Relaxed surfaces of Ni8Cu3Ga4Sn2Ge2 (P1)

Miller indices refer to the conventional cell with roughly a = 7.6 Å, b = 5.0 Å, c = 7.8 Å, alpha = 90.2°, beta = 119.5°, gamma = 90.0°. A slab's termination, or an adsorbate's site, needn't be the most stable one. Unless it was free, the lattice is the bulk crystal's, which may come from another functional.

A (001) slab (6 Cu, 8 Ga, 4 Ge, 16 Ni and 4 Sn atoms), relaxed in r2SCAN with the first 19 atoms held:
38
Lattice="5.0467 0 0 -0.0126 7.6564 0 0 0 26.5729" pbc="T T F"
Sn 2.579 7.572 5.7
Sn 2.569 3.915 5.948
Ni 0.035 3.866 6.245
Ni 0.043 7.619 6.245
Cu 1.268 1.918 7.206
Cu 3.826 1.897 7.196
Cu 1.241 5.762 7.305
Ni 3.779 5.772 7.329
Ni 2.5 0.063 8.365
Ga 4.999 3.887 8.495
Ga 5.009 7.626 8.557
Ge 2.553 5.685 9.595
Ge 2.506 1.98 9.705
Ni 3.779 3.835 10.473
Ni 1.246 3.851 10.46
Ni 1.258 0.013 10.575
Ni 3.763 0.007 10.576
Ga 5.023 1.935 11.409
Ga 5.034 5.745 11.376
Sn 2.518 3.792 12.679
Sn 2.518 0.065 12.841
Ni 5.037 3.852 12.842
Ni 5.023 7.654 12.839
Cu 1.179 1.94 14.136
Cu 3.766 5.75 14.12
Ni 3.736 1.941 14.193
Cu 1.199 5.78 14.164
Ga 4.943 0.07 15.189
Ni 2.457 3.884 15.179
Ga 4.974 3.807 15.269
Ge 2.505 1.886 16.467
Ge 2.463 5.749 16.616
Ni 1.219 0.006 17.134
Ni 3.714 7.653 17.167
Ni 1.203 3.808 17.319
Ni 3.735 3.813 17.321
Ga 5 1.883 17.785
Ga 4.992 5.757 17.763

A (001) slab with H added as an adsorbate (12 Cu, 16 Ga, 8 Ge, 1 H, 32 Ni and 8 Sn atoms), relaxed in r2SCAN with the first 38 atoms held:
77
Lattice="5.0341 7.6564 0 -5.0593 7.6564 0 0 0 26.5729" pbc="T T F"
Sn -2.468 7.572 5.7
Sn 2.579 7.572 5.7
Sn -2.478 3.915 5.948
Sn 2.569 3.915 5.948
Ni 0.035 3.866 6.245
Ni -5.004 7.619 6.245
Ni 0.043 7.619 6.245
Ni 0.022 11.522 6.245
Cu -1.221 1.897 7.196
Cu -3.791 9.575 7.206
Cu -1.233 9.554 7.196
Cu 1.256 9.575 7.206
Cu -3.806 5.762 7.305
Ni -1.268 5.772 7.329
Cu 1.241 5.762 7.305
Ni 3.779 5.772 7.329
Ni -2.559 7.72 8.365
Ni 2.487 7.72 8.365
Ga -0.048 3.887 8.495
Ga -0.06 11.543 8.495
Ga -0.037 7.626 8.557
Ga 5.009 7.626 8.557
Ge -2.493 5.685 9.595
Ge 2.553 5.685 9.595
Ge -2.554 9.636 9.705
Ge 2.493 9.636 9.705
Ni -1.268 3.835 10.473
Ni 1.246 3.851 10.46
Ni -1.28 11.491 10.473
Ni 1.233 11.507 10.46
Ni -3.802 7.67 10.575
Ni -1.297 7.663 10.576
Ni 1.245 7.67 10.575
Ni 3.75 7.663 10.576
Ga -0.024 1.935 11.409
Ga -0.013 5.745 11.376
Ga -0.036 9.591 11.409
Ga -0.025 13.402 11.376
Sn -2.543 11.444 12.667
Sn 2.503 11.451 12.682
Sn -2.542 7.711 12.837
Ni -0.025 7.655 12.839
Sn 2.505 7.734 12.839
Ni 5.022 7.652 12.836
Ni -0.011 3.855 12.861
Ni -0.025 11.511 12.862
Cu 1.173 1.941 14.112
Cu -1.285 5.749 14.139
Cu 3.764 5.746 14.105
Cu 1.197 5.773 14.138
Cu 1.165 9.602 14.144
Ni -1.325 9.599 14.176
Ni 3.719 9.601 14.2
Cu 1.185 13.435 14.177
Ni 2.45 3.878 15.171
Ga -0.108 7.729 15.185
Ga 4.93 7.728 15.181
Ni 2.442 11.539 15.185
Ga -0.058 3.799 15.301
Ga -0.109 11.458 15.301
Ge -2.556 9.524 16.421
Ge 2.486 9.544 16.476
Ge -2.588 5.749 16.62
Ge 2.46 5.772 16.554
Ni -3.842 7.662 17.119
Ni -1.333 7.653 17.15
Ni 1.203 7.664 17.131
Ni 3.715 7.657 17.152
Ni -1.306 3.813 17.325
Ni 1.172 11.466 17.319
Ni 1.242 3.819 17.423
Ni -1.373 11.468 17.429
Ga -0.035 1.887 17.801
Ga -0.054 5.759 17.78
Ga -0.071 9.54 17.806
Ga -0.077 13.416 17.777
H 2.46 3.763 18.483

A (001) slab with H added as an adsorbate (12 Cu, 16 Ga, 8 Ge, 1 H, 32 Ni and 8 Sn atoms), relaxed in r2SCAN with the first 38 atoms held:
77
Lattice="5.0341 7.6564 0 -5.0593 7.6564 0 0 0 26.5729" pbc="T T F"
Ga -0.039 1.876 6.291
Ga -0.048 5.747 6.32
Ga -0.051 9.532 6.291
Ga -0.061 13.404 6.32
Ni -1.306 3.802 6.764
Ni 1.21 3.799 6.77
Ni -1.319 11.459 6.764
Ni 1.197 11.455 6.77
Ni -1.327 7.645 6.908
Ni 3.719 7.645 6.908
Ni -3.831 7.656 6.942
Ni 1.215 7.656 6.942
Ge -2.577 5.742 7.474
Ge 2.47 5.742 7.474
Ge -2.546 9.531 7.632
Ge 2.501 9.531 7.632
Ga -0.068 3.794 8.811
Ga -0.081 11.451 8.811
Ni 2.465 3.874 8.91
Ga -0.11 7.736 8.881
Ga 4.936 7.736 8.881
Ni 2.452 11.53 8.91
Cu 1.185 1.943 9.983
Cu -1.274 5.747 9.97
Cu 3.773 5.747 9.97
Cu 1.203 5.763 9.957
Ni -1.313 9.6 9.95
Cu 1.172 9.6 9.983
Ni 3.734 9.6 9.95
Cu 1.191 13.42 9.957
Ni -0.01 3.856 11.221
Sn -2.54 7.712 11.239
Ni -0.022 7.652 11.207
Sn 2.507 7.712 11.239
Ni 5.025 7.652 11.207
Ni -0.023 11.513 11.221
Sn -2.541 11.448 11.409
Sn 2.505 11.448 11.409
Ga -0.021 1.934 12.663
Ga -0.009 5.747 12.704
Ga -0.033 9.587 12.66
Ga -0.025 13.405 12.711
Ni -3.795 7.676 13.508
Ni -1.299 7.667 13.503
Ni 1.254 7.67 13.506
Ni 3.746 7.671 13.507
Ni -1.271 3.831 13.593
Ni 1.252 3.849 13.603
Ni -1.286 11.487 13.582
Ni 1.239 11.504 13.603
Ge -2.555 9.639 14.423
Ge 2.489 9.635 14.422
Ge -2.477 5.701 14.487
Ge 2.56 5.698 14.502
Ga -0.036 7.637 15.524
Ga 5.004 7.664 15.528
Ga -0.044 3.833 15.575
Ga -0.08 11.45 15.565
Ni -2.55 7.725 15.73
Ni 2.48 7.724 15.736
Cu -3.766 5.729 16.683
Ni -1.266 5.746 16.74
Ni 3.741 5.753 16.744
Cu 1.236 5.738 16.762
Cu -1.218 1.859 16.939
Cu -3.815 9.518 16.937
Cu -1.231 9.547 16.928
Cu 1.234 9.578 16.92
Ni 0.023 3.863 17.829
Ni 0.031 7.571 17.835
Ni 0.01 11.588 17.83
H -0.117 13.364 17.936
Ni 0.02 15.163 17.858
Sn -2.473 3.89 18.14
Sn 2.534 3.864 18.134
Sn -2.464 7.545 18.388
Sn 2.542 7.588 18.396

A (001) slab with H added as an adsorbate (12 Cu, 16 Ga, 8 Ge, 1 H, 32 Ni and 8 Sn atoms), relaxed in r2SCAN with the first 38 atoms held:
77
Lattice="5.0341 7.6564 0 -5.0593 7.6564 0 0 0 26.5729" pbc="T T F"
Ga -0.039 1.876 6.291
Ga -0.048 5.747 6.32
Ga -0.051 9.532 6.291
Ga -0.061 13.404 6.32
Ni -1.306 3.802 6.764
Ni 1.21 3.799 6.77
Ni -1.319 11.459 6.764
Ni 1.197 11.455 6.77
Ni -1.327 7.645 6.908
Ni 3.719 7.645 6.908
Ni -3.831 7.656 6.942
Ni 1.215 7.656 6.942
Ge -2.577 5.742 7.474
Ge 2.47 5.742 7.474
Ge -2.546 9.531 7.632
Ge 2.501 9.531 7.632
Ga -0.068 3.794 8.811
Ga -0.081 11.451 8.811
Ni 2.465 3.874 8.91
Ga -0.11 7.736 8.881
Ga 4.936 7.736 8.881
Ni 2.452 11.53 8.91
Cu 1.185 1.943 9.983
Cu -1.274 5.747 9.97
Cu 3.773 5.747 9.97
Cu 1.203 5.763 9.957
Ni -1.313 9.6 9.95
Cu 1.172 9.6 9.983
Ni 3.734 9.6 9.95
Cu 1.191 13.42 9.957
Ni -0.01 3.856 11.221
Sn -2.54 7.712 11.239
Ni -0.022 7.652 11.207
Sn 2.507 7.712 11.239
Ni 5.025 7.652 11.207
Ni -0.023 11.513 11.221
Sn -2.541 11.448 11.409
Sn 2.505 11.448 11.409
Ga -0.018 1.934 12.667
Ga -0.009 5.747 12.703
Ga -0.037 9.59 12.664
Ga -0.029 13.402 12.701
Ni -3.799 7.668 13.5
Ni -1.303 7.665 13.495
Ni 1.248 7.676 13.499
Ni 3.744 7.667 13.496
Ni -1.266 3.833 13.593
Ni 1.254 3.851 13.611
Ni -1.285 11.486 13.604
Ni 1.24 11.503 13.593
Ge -2.558 9.629 14.417
Ge 2.493 9.641 14.425
Ge -2.488 5.686 14.507
Ge 2.567 5.701 14.499
Ga -0.047 7.642 15.514
Ga 4.997 7.608 15.514
Ga -0.057 3.873 15.59
Ga -0.032 11.536 15.572
Ni -2.565 7.702 15.714
Ni 2.477 7.722 15.716
Ni -1.277 5.761 16.727
Cu 1.229 5.76 16.722
Cu 1.254 1.912 16.806
Ni 3.772 5.771 16.768
Cu 1.218 13.415 16.793
Cu -1.227 1.901 16.864
Cu -1.241 9.538 16.91
Cu 1.246 9.568 16.9
Ni -5.001 7.634 17.829
Ni 0.045 7.592 17.83
Ni 0.014 11.518 17.836
Ni 0.044 3.872 17.9
Sn -2.47 3.913 18.144
Sn 2.547 3.902 18.101
Sn -2.466 7.562 18.366
Sn 2.58 7.559 18.365
H 0.842 3.806 19.245

A (001) slab with CH3 added as an adsorbate (1 C, 12 Cu, 16 Ga, 8 Ge, 3 H, 32 Ni and 8 Sn atoms), relaxed in r2SCAN with the first 38 atoms held:
80
Lattice="5.0341 7.6564 0 -5.0593 7.6564 0 0 0 26.5729" pbc="T T F"
Ga -0.039 1.876 6.291
Ga -0.048 5.747 6.32
Ga -0.051 9.532 6.291
Ga -0.061 13.404 6.32
Ni -1.306 3.802 6.764
Ni 1.21 3.799 6.77
Ni -1.319 11.459 6.764
Ni 1.197 11.455 6.77
Ni -1.327 7.645 6.908
Ni 3.719 7.645 6.908
Ni -3.831 7.656 6.942
Ni 1.215 7.656 6.942
Ge -2.577 5.742 7.474
Ge 2.47 5.742 7.474
Ge -2.546 9.531 7.632
Ge 2.501 9.531 7.632
Ga -0.068 3.794 8.811
Ga -0.081 11.451 8.811
Ni 2.465 3.874 8.91
Ga -0.11 7.736 8.881
Ga 4.936 7.736 8.881
Ni 2.452 11.53 8.91
Cu 1.185 1.943 9.983
Cu -1.274 5.747 9.97
Cu 3.773 5.747 9.97
Cu 1.203 5.763 9.957
Ni -1.313 9.6 9.95
Cu 1.172 9.6 9.983
Ni 3.734 9.6 9.95
Cu 1.191 13.42 9.957
Ni -0.01 3.856 11.221
Sn -2.54 7.712 11.239
Ni -0.022 7.652 11.207
Sn 2.507 7.712 11.239
Ni 5.025 7.652 11.207
Ni -0.023 11.513 11.221
Sn -2.541 11.448 11.409
Sn 2.505 11.448 11.409
Ga -0.015 1.933 12.668
Ga -0.003 5.746 12.7
Ga -0.042 9.591 12.667
Ga -0.036 13.402 12.7
Ni -3.801 7.663 13.506
Ni -1.3 7.659 13.504
Ni 1.247 7.679 13.504
Ni 3.746 7.67 13.505
Ni -1.273 3.833 13.571
Ni 1.256 3.848 13.621
Ni -1.29 11.488 13.614
Ni 1.243 11.506 13.581
Ge -2.559 9.625 14.418
Ge 2.492 9.639 14.43
Ge -2.487 5.689 14.524
Ge 2.558 5.698 14.517
Ga -0.041 7.623 15.53
Ga 5.001 7.616 15.533
Ga -0.09 3.926 15.556
Ga -0.004 11.574 15.554
Ni -2.563 7.721 15.724
Ni 2.477 7.705 15.722
Cu 1.24 5.747 16.828
Cu -3.811 5.796 16.813
Ni -1.273 5.794 16.782
Ni 3.775 5.756 16.794
Cu -1.229 1.889 16.868
Cu 1.273 1.943 16.895
Cu -1.244 9.585 16.899
Cu 1.252 9.565 16.874
Ni -0.005 3.854 17.793
Ni 0.045 7.64 17.846
Ni 0.033 11.522 17.791
Ni -5.004 7.652 17.853
Sn -2.491 3.913 18.108
Sn 2.556 3.9 18.241
Sn 2.585 7.55 18.376
Sn -2.465 7.635 18.384
C 2.526 3.921 20.43
H 1.682 4.518 20.77
H -2.635 10.554 20.786
H -1.603 12.008 20.797

A (001) slab with CH3 added as an adsorbate (1 C, 12 Cu, 16 Ga, 8 Ge, 3 H, 32 Ni and 8 Sn atoms), relaxed in r2SCAN with the first 38 atoms held:
80
Lattice="5.0341 7.6564 0 -5.0593 7.6564 0 0 0 26.5729" pbc="T T F"
Ga -0.039 1.876 6.291
Ga -0.048 5.747 6.32
Ga -0.051 9.532 6.291
Ga -0.061 13.404 6.32
Ni -1.306 3.802 6.764
Ni 1.21 3.799 6.77
Ni -1.319 11.459 6.764
Ni 1.197 11.455 6.77
Ni -1.327 7.645 6.908
Ni 3.719 7.645 6.908
Ni -3.831 7.656 6.942
Ni 1.215 7.656 6.942
Ge -2.577 5.742 7.474
Ge 2.47 5.742 7.474
Ge -2.546 9.531 7.632
Ge 2.501 9.531 7.632
Ga -0.068 3.794 8.811
Ga -0.081 11.451 8.811
Ni 2.465 3.874 8.91
Ga -0.11 7.736 8.881
Ga 4.936 7.736 8.881
Ni 2.452 11.53 8.91
Cu 1.185 1.943 9.983
Cu -1.274 5.747 9.97
Cu 3.773 5.747 9.97
Cu 1.203 5.763 9.957
Ni -1.313 9.6 9.95
Cu 1.172 9.6 9.983
Ni 3.734 9.6 9.95
Cu 1.191 13.42 9.957
Ni -0.01 3.856 11.221
Sn -2.54 7.712 11.239
Ni -0.022 7.652 11.207
Sn 2.507 7.712 11.239
Ni 5.025 7.652 11.207
Ni -0.023 11.513 11.221
Sn -2.541 11.448 11.409
Sn 2.505 11.448 11.409
Ga -0.017 1.935 12.672
Ga -0.007 5.744 12.706
Ga -0.042 9.591 12.664
Ga -0.036 13.401 12.7
Ni -3.802 7.663 13.501
Ni -1.304 7.662 13.496
Ni 1.245 7.68 13.499
Ni 3.741 7.67 13.496
Ni -1.266 3.833 13.606
Ni 1.251 3.849 13.623
Ni -1.289 11.487 13.614
Ni 1.239 11.504 13.573
Ge -2.559 9.623 14.411
Ge 2.49 9.642 14.426
Ge -2.494 5.684 14.508
Ge 2.56 5.703 14.5
Ga -0.051 7.639 15.519
Ga 4.989 7.604 15.52
Ga -0.057 3.886 15.614
Ga 0.006 11.553 15.558
Ni -2.573 7.704 15.712
Ni 2.466 7.715 15.713
Ni -1.288 5.78 16.736
Cu -1.24 1.895 16.847
Cu 1.254 1.93 16.8
Cu 1.222 5.749 16.751
Ni 3.765 5.77 16.781
Cu 1.205 13.443 16.807
Cu -1.25 9.549 16.909
Cu 1.237 9.558 16.897
Ni 0.042 7.6 17.837
Ni -5.003 7.665 17.837
Ni 0.007 11.518 17.816
Ni 0.009 3.846 17.901
Sn -2.508 3.916 18.094
Sn 2.559 3.896 18.112
Sn -2.469 7.596 18.371
Sn 2.583 7.553 18.362
H 0.14 3.82 19.791
C 1.251 3.864 19.919
H 1.523 2.971 20.479
H 1.45 4.77 20.486
